Relaxed crystal structures

FeP2O7 (P21), relaxed in r2SCAN+U:
{"group": "P2_1", "cell": {"a": 4.979, "b": 8.233, "c": 6.848, "beta": 104.73}, "sites": [["Fe", "2a", 0.216, 0.25, 0.2323], ["P", "2a", 0.7404, 0.4897, 0.3859], ["P", "2a", 0.3718, 0.5641, -0.0001], ["O", "2a", 0.5495, 0.3532, 0.4171], ["O", "2a", -0.0233, 0.4217, 0.3071], ["O", "2a", 0.8539, 0.5937, 0.5683], ["O", "2a", 0.5657, 0.6101, 0.2175], ["O", "2a", 0.2813, 0.3901, 0.0094], ["O", "2a", 0.5355, 0.5865, 0.8432], ["O", "2a", 0.132, 0.6836, 0.9666]]}

FeRuO(PO4) (C2/c), relaxed in r2SCAN+U:
{"group": "C2/c", "cell": {"a": 7.646, "b": 7.726, "c": 7.257, "beta": 122.06}, "sites": [["Ru", "4b", 0, 0.5, 0], ["Fe", "4c", 0.25, 0.25, 0], ["P", "4e", 0, 0.1259, 0.25], ["O", "4e", 0, 0.6162, 0.25], ["O", "8f", 0.0299, 0.2389, 0.0956], ["O", "8f", 0.8143, 0.0009, 0.1357]]}

FeTiO(PO4) (C2/c), relaxed in r2SCAN+U:
{"group": "C2/c", "cell": {"a": 7.686, "b": 7.684, "c": 7.271, "beta": 120.28}, "sites": [["Ti", "4b", 0, 0.5, 0], ["Fe", "4c", 0.25, 0.25, 0], ["P", "4e", 0, 0.1204, 0.25], ["O", "4e", 0, 0.6025, 0.25], ["O", "8f", 0.0369, 0.2382, 0.1023], ["O", "8f", 0.8152, 0.0015, 0.1306]]}
